Relaxed structures from a DFT study of a regular O atom near the interface of amorphous Al2O3 on bixbyite In2O3(001)

They can include metastable forms and reference structures, such as a clean host or a free molecule. Learned potentials proposed many of the starting structures, and made any amorphous part.

A reaction's end (Al44HIn48O138, charge +1), relaxed in r2SCAN:
231
Lattice="10.1571 0 0 0 10.1571 0 0 0 26.5713" pbc="T T T"
O 6.403 3.933 0.214
O 1.921 4.462 0.276
O 3.874 9.399 0.35
In 2.657 7.731 1.002
In 7.863 2.659 1.144
In 0.058 4.932 1.102
In 0.22 9.837 1.089
In 7.641 7.746 1.184
In 5.267 0.518 1.286
In 2.679 2.748 1.27
In 5.401 5.371 1.386
O 9.303 1.235 2.102
O 1.184 6.419 2.139
O 6.314 9.06 2.138
O 4.166 3.988 2.258
O 4.013 6.75 2.364
O 1.717 9.15 2.423
O 8.717 4.125 2.488
O 9.088 8.659 2.486
O 3.644 1.298 2.562
O 6.487 1.698 2.638
O 6.83 6.34 2.561
O 1.342 3.62 2.69
In 2.641 5.215 3.348
In 7.823 0.107 3.354
In 9.964 2.66 3.713
In 0.479 7.745 3.678
In 5.516 7.748 3.704
In 4.906 2.645 3.794
In 2.651 0.135 4.026
In 7.798 5.209 4.103
O 1.341 1.69 4.844
O 6.438 3.663 4.829
O 9.102 6.801 4.817
O 3.993 8.71 4.768
O 8.735 1.259 4.882
O 3.65 4.119 4.924
O 1.722 6.345 4.889
O 6.782 9.175 4.864
O 1.241 9.096 5.224
O 4.086 1.316 5.295
O 9.206 4.017 5.277
O 6.315 6.423 5.253
In 0.148 0.484 6.247
In 0.153 5.576 6.249
In 2.667 7.765 6.238
In 7.749 7.768 6.234
In 5.22 9.954 6.232
In 2.677 2.693 6.25
In 7.768 2.684 6.253
In 5.212 4.886 6.26
O 6.329 1.354 7.188
O 1.263 4.039 7.215
O 4.093 6.432 7.204
O 9.176 9.109 7.184
O 1.71 1.27 7.591
O 6.794 4.119 7.562
O 8.727 6.35 7.56
O 6.404 8.743 7.633
O 3.633 9.199 7.551
O 9.11 1.718 7.652
O 4.019 3.655 7.684
O 1.332 6.809 7.659
In 7.746 0.159 8.417
In 2.68 5.236 8.45
In 0.493 2.697 8.777
In 5.565 2.699 8.79
In 4.857 7.788 8.766
In 9.946 7.78 8.776
In 2.674 0.162 9.118
In 7.763 5.245 9.102
O 6.415 6.826 9.838
O 6.786 1.279 9.947
O 4.008 1.73 9.932
O 9.11 3.666 9.865
O 1.325 8.758 9.892
O 8.719 9.212 9.941
O 1.708 4.124 9.989
O 3.63 6.381 9.97
O 6.361 4.065 10.307
O 9.188 6.437 10.335
O 4.086 9.15 10.322
O 1.248 1.363 10.362
In 5.188 0.534 11.332
In 7.781 2.715 11.279
In 0.136 4.883 11.302
In 5.247 5.611 11.284
In 2.677 7.822 11.304
In 7.723 7.796 11.284
In 0.115 9.999 11.309
In 2.675 2.681 11.351
O 4.136 4.036 12.165
O 6.278 9.136 12.233
O 1.231 6.434 12.334
O 9.175 1.377 12.37
O 6.419 1.82 12.635
O 8.748 4.125 12.632
O 6.796 6.373 12.604
O 9.092 8.775 12.647
O 4.026 6.882 12.685
O 1.679 9.193 12.666
O 3.623 1.308 12.844
O 1.356 3.655 12.753
In 7.669 0.142 13.424
In 2.732 5.275 13.369
In 0.403 7.747 13.795
In 4.922 2.75 13.85
In 9.984 2.736 13.906
In 5.51 7.763 13.926
In 7.868 5.324 14.139
In 2.569 0.069 14.276
O 3.833 4.272 14.809
O 8.918 6.997 14.862
O 6.973 8.985 14.884
O 4.156 9.052 15.011
O 1.074 1.423 15.065
O 6.711 3.592 15.072
O 8.686 1.149 15.192
O 5.803 1.259 15.202
O 2.133 6.301 15.227
O 9.332 4.174 15.323
O 6.107 6.179 15.254
O 1.119 8.91 15.456
Al 7.255 2.024 15.771
Al 8.006 8.095 15.929
Al 4.782 0.154 16.086
Al 10.139 0.203 16.072
Al 6.017 4.762 16.236
O 3.353 1.188 16.279
Al 3.058 4.956 16.267
O 1.602 3.895 16.404
Al 1.676 7.333 16.633
Al 1.918 2.115 16.702
Al 0.054 4.802 16.69
O 9.143 9.091 16.906
O 4.629 4.123 17.12
O 0.116 6.531 17.171
O 7.088 7.63 17.349
O 7.454 4.892 17.373
O 0.631 1.109 17.509
O 7.306 2.08 17.542
O 2.868 6.158 17.62
O 5.584 9.914 17.581
O 1.478 8.476 18.046
O 9.755 3.968 18.291
Al 9.868 8.162 18.325
Al 7.998 3.498 18.39
Al 7.611 6.334 18.371
O 2.441 2.813 18.463
Al 4.165 3.212 18.537
Al 5.89 8.321 18.559
Al 6.524 0.839 18.692
O 4.184 8.019 18.984
Al 0.777 0.761 19.243
Al 1.085 3.649 19.316
Al 2.645 8.77 19.305
O 5.03 1.844 19.367
Al 3.361 6.203 19.369
O 6.243 6.616 19.39
O 8.932 6.965 19.418
O 6.852 9.441 19.583
O 9.777 9.572 19.577
O 2.483 0.322 19.688
O 6.949 3.937 19.719
O 4.269 4.559 19.662
O 7.753 1.487 20.028
O 0.322 2.244 20.162
O 1.826 5.019 20.158
O 2.307 7.437 20.442
Al 5.97 5.345 20.585
Al 8.288 9.874 20.606
Al 3.928 1.058 20.738
Al 6.504 2.586 20.896
O 4.36 6.238 21.23
Al 8.592 6.789 21.2
Al 3.749 4.261 21.442
Al 9.244 2.3 21.529
O 3.107 2.505 21.511
O 5.542 1.245 21.712
O 7.326 5.715 21.73
Al 1.651 6.149 21.651
O 7.997 8.403 21.73
O 3.654 9.591 21.721
O 5.479 3.955 21.788
Al 3.796 7.777 21.9
O 9.19 0.569 21.992
O 10.05 6.138 21.998
O 7.744 2.959 22.126
O 0.118 3.424 22.497
O 2.479 4.682 22.634
Al 1.802 2.89 22.786
O 2.409 7.323 22.883
O 1.485 1.015 22.974
Al 6.897 4.272 23.079
Al 2.932 0.064 23.19
O 5.248 8.057 23.203
Al 7.068 8.408 23.231
Al 10.153 0.11 23.389
Al 5.77 1.247 23.446
Al 9.905 4.975 23.398
H 4.878 8.678 23.854
O 6.951 10.082 23.946
O 0.125 8.607 23.958
O 4.176 0.881 24.132
O 6.047 5.531 24.085
O 6.148 2.784 24.18
O 8.362 4.746 24.163
O 7.926 7.481 24.423
Al 1.77 7.684 24.538
O 1.639 3.15 24.579
O 0.838 5.852 24.552
O 2.58 9.307 24.614
O 9.482 1.078 24.772
Al 4.748 6.059 25.1
Al 2.273 4.817 25.169
Al 7.445 5.919 25.202
O 4.072 4.417 25.338
Al 7.932 0.38 25.389
O 3.128 6.715 25.446
Al 9.459 7.822 25.402
Al 0.466 2.25 25.574
Al 5.267 3.124 25.663
Al 3.233 0.419 25.77
O 5.984 6.635 26.321
O 0.911 8.066 26.303
O 8.629 9.185 26.331
O 1.582 1.137 26.51
O 6.887 1.182 26.493
O 4.183 1.912 26.473
O 8.767 6.385 26.507
O 9.565 3.214 26.552

A reaction's end (Al44HIn48O138, charge +1), relaxed in HSE06:
231
Lattice="10.1571 0 0 0 10.1571 0 0 0 26.5713" pbc="T T T"
O 9.554 3.206 -0.003
O 6.371 3.895 0.262
O 1.905 4.432 0.275
O 3.861 9.399 0.371
In 2.649 7.734 1.019
In 0.065 4.907 1.124
In 0.216 9.843 1.107
In 7.858 2.648 1.158
In 7.658 7.742 1.206
In 5.266 0.507 1.296
In 2.689 2.745 1.283
In 5.403 5.365 1.403
O 9.299 1.232 2.121
O 1.18 6.408 2.15
O 6.319 9.049 2.143
O 4.16 3.992 2.278
O 4.01 6.745 2.368
O 1.707 9.147 2.435
O 8.72 4.116 2.499
O 9.09 8.662 2.505
O 3.646 1.295 2.575
O 6.83 6.336 2.57
O 6.48 1.678 2.651
O 1.346 3.613 2.702
In 7.821 0.107 3.368
In 2.64 5.209 3.361
In 9.968 2.655 3.725
In 0.481 7.739 3.688
In 5.52 7.746 3.711
In 4.907 2.641 3.803
In 2.654 0.132 4.036
In 7.8 5.205 4.112
O 6.438 3.66 4.834
O 9.105 6.793 4.825
O 3.999 8.708 4.773
O 8.741 1.259 4.889
O 1.345 1.684 4.855
O 3.654 4.113 4.935
O 1.722 6.344 4.893
O 6.782 9.169 4.87
O 1.249 9.093 5.228
O 4.089 1.313 5.301
O 9.206 4.017 5.282
O 6.319 6.419 5.256
In 2.671 7.762 6.242
In 7.752 7.766 6.239
In 5.224 9.954 6.238
In 0.153 0.482 6.253
In 2.681 2.69 6.259
In 7.77 2.683 6.258
In 5.214 4.885 6.264
In 0.155 5.574 6.255
O 6.336 1.352 7.191
O 1.269 4.038 7.219
O 4.094 6.429 7.208
O 9.178 9.109 7.185
O 1.712 1.271 7.598
O 6.796 4.117 7.564
O 8.731 6.352 7.564
O 6.406 8.745 7.633
O 3.639 9.195 7.554
O 9.116 1.715 7.652
O 4.024 3.657 7.689
O 1.333 6.806 7.658
In 7.75 0.161 8.417
In 2.683 5.236 8.452
In 0.495 2.698 8.78
In 5.571 2.701 8.792
In 4.86 7.788 8.766
In 9.951 7.781 8.775
In 2.679 0.162 9.12
In 7.766 5.245 9.103
O 6.416 6.824 9.835
O 6.791 1.288 9.942
O 4.015 1.729 9.935
O 9.114 3.669 9.867
O 1.328 8.761 9.891
O 8.726 9.211 9.932
O 1.708 4.126 9.986
O 3.634 6.386 9.967
O 6.367 4.068 10.303
O 9.191 6.437 10.331
O 4.086 9.153 10.319
O 1.255 1.365 10.359
In 5.194 0.537 11.326
In 2.681 2.687 11.347
In 7.782 2.72 11.279
In 0.141 4.887 11.301
In 5.25 5.612 11.282
In 2.683 7.825 11.303
In 7.725 7.798 11.276
In 0.119 10.004 11.3
O 4.136 4.045 12.163
O 6.291 9.146 12.219
O 1.238 6.436 12.343
O 9.175 1.38 12.366
O 6.42 1.819 12.629
O 8.754 4.13 12.625
O 6.799 6.377 12.594
O 9.096 8.784 12.627
O 1.36 3.66 12.745
O 4.031 6.883 12.68
O 1.68 9.197 12.658
O 3.626 1.316 12.84
In 7.675 0.144 13.414
In 2.741 5.278 13.374
In 4.923 2.745 13.845
In 0.396 7.761 13.778
In 9.991 2.738 13.896
In 5.518 7.763 13.916
In 7.873 5.324 14.131
In 2.573 0.067 14.267
O 3.842 4.27 14.805
O 8.921 6.997 14.839
O 6.984 8.979 14.863
O 4.171 9.068 14.983
O 1.07 1.415 15.051
O 6.716 3.592 15.068
O 8.683 1.146 15.185
O 5.803 1.269 15.204
O 6.124 6.176 15.241
O 2.151 6.287 15.237
O 9.338 4.169 15.309
O 1.12 8.901 15.438
Al 7.258 2.025 15.77
Al 8.007 8.086 15.915
Al 4.784 0.158 16.077
Al 10.143 0.196 16.06
Al 6.014 4.76 16.224
O 3.347 1.181 16.259
Al 3.059 4.948 16.268
O 1.603 3.885 16.398
Al 1.669 7.311 16.635
Al 1.918 2.107 16.692
Al 0.053 4.79 16.681
O 9.148 9.081 16.887
O 4.629 4.124 17.116
O 0.107 6.518 17.157
O 7.087 7.636 17.342
O 7.447 4.894 17.371
O 0.636 1.1 17.497
O 7.307 2.082 17.544
O 2.863 6.147 17.627
O 5.578 9.919 17.578
O 1.472 8.461 18.04
O 9.753 3.966 18.284
Al 9.861 8.166 18.314
Al 7.993 3.503 18.385
Al 7.606 6.339 18.364
O 2.44 2.809 18.456
Al 4.162 3.213 18.534
Al 5.888 8.327 18.555
Al 6.516 0.845 18.694
O 4.181 8.022 18.984
Al 0.775 0.764 19.233
Al 1.086 3.648 19.309
Al 2.638 8.765 19.297
O 5.021 1.844 19.366
Al 3.364 6.204 19.373
O 6.239 6.619 19.382
O 8.927 6.97 19.408
O 6.852 9.447 19.574
O 9.772 9.579 19.561
O 2.475 0.317 19.681
O 6.949 3.936 19.718
O 4.273 4.557 19.656
O 7.744 1.488 20.037
O 0.313 2.246 20.151
O 1.834 5.012 20.159
O 2.304 7.438 20.439
Al 5.965 5.346 20.577
Al 8.29 9.879 20.596
Al 3.916 1.063 20.74
Al 6.495 2.592 20.899
O 4.343 6.239 21.209
Al 8.59 6.791 21.191
Al 3.737 4.262 21.428
Al 9.234 2.301 21.522
O 3.094 2.508 21.507
O 5.527 1.258 21.716
O 7.321 5.721 21.719
Al 1.656 6.146 21.652
O 8.004 8.408 21.722
O 3.637 9.601 21.72
O 5.472 3.965 21.785
Al 3.788 7.784 21.882
O 9.198 0.57 21.988
O 10.051 6.138 21.988
O 7.736 2.964 22.129
O 0.11 3.426 22.487
O 2.475 4.679 22.628
Al 1.792 2.894 22.784
O 2.413 7.324 22.88
O 1.487 1.018 22.988
Al 6.892 4.284 23.076
Al 2.934 0.067 23.199
O 5.262 8.081 23.151
Al 7.072 8.431 23.218
Al 10.153 0.119 23.395
Al 5.764 1.259 23.449
Al 9.907 4.979 23.39
H 4.883 8.673 23.817
O 6.952 10.098 23.945
O 0.13 8.618 23.97
O 4.175 0.882 24.142
O 6.041 5.544 24.085
O 6.142 2.792 24.19
O 8.358 4.776 24.152
O 7.92 7.518 24.427
O 0.843 5.852 24.544
Al 1.774 7.678 24.54
O 1.619 3.158 24.574
O 2.592 9.3 24.618
O 9.48 1.082 24.777
Al 4.744 6.029 25.12
Al 2.265 4.813 25.174
Al 7.443 5.955 25.187
O 4.065 4.397 25.347
Al 7.933 0.381 25.394
Al 9.462 7.841 25.412
O 3.127 6.695 25.451
Al 0.463 2.255 25.584
Al 5.263 3.107 25.679
Al 3.228 0.411 25.781
O 5.979 6.606 26.331
O 0.92 8.067 26.311
O 8.641 9.198 26.35
O 1.576 1.139 26.521
O 6.888 1.171 26.505
O 4.178 1.898 26.488
O 8.759 6.407 26.505
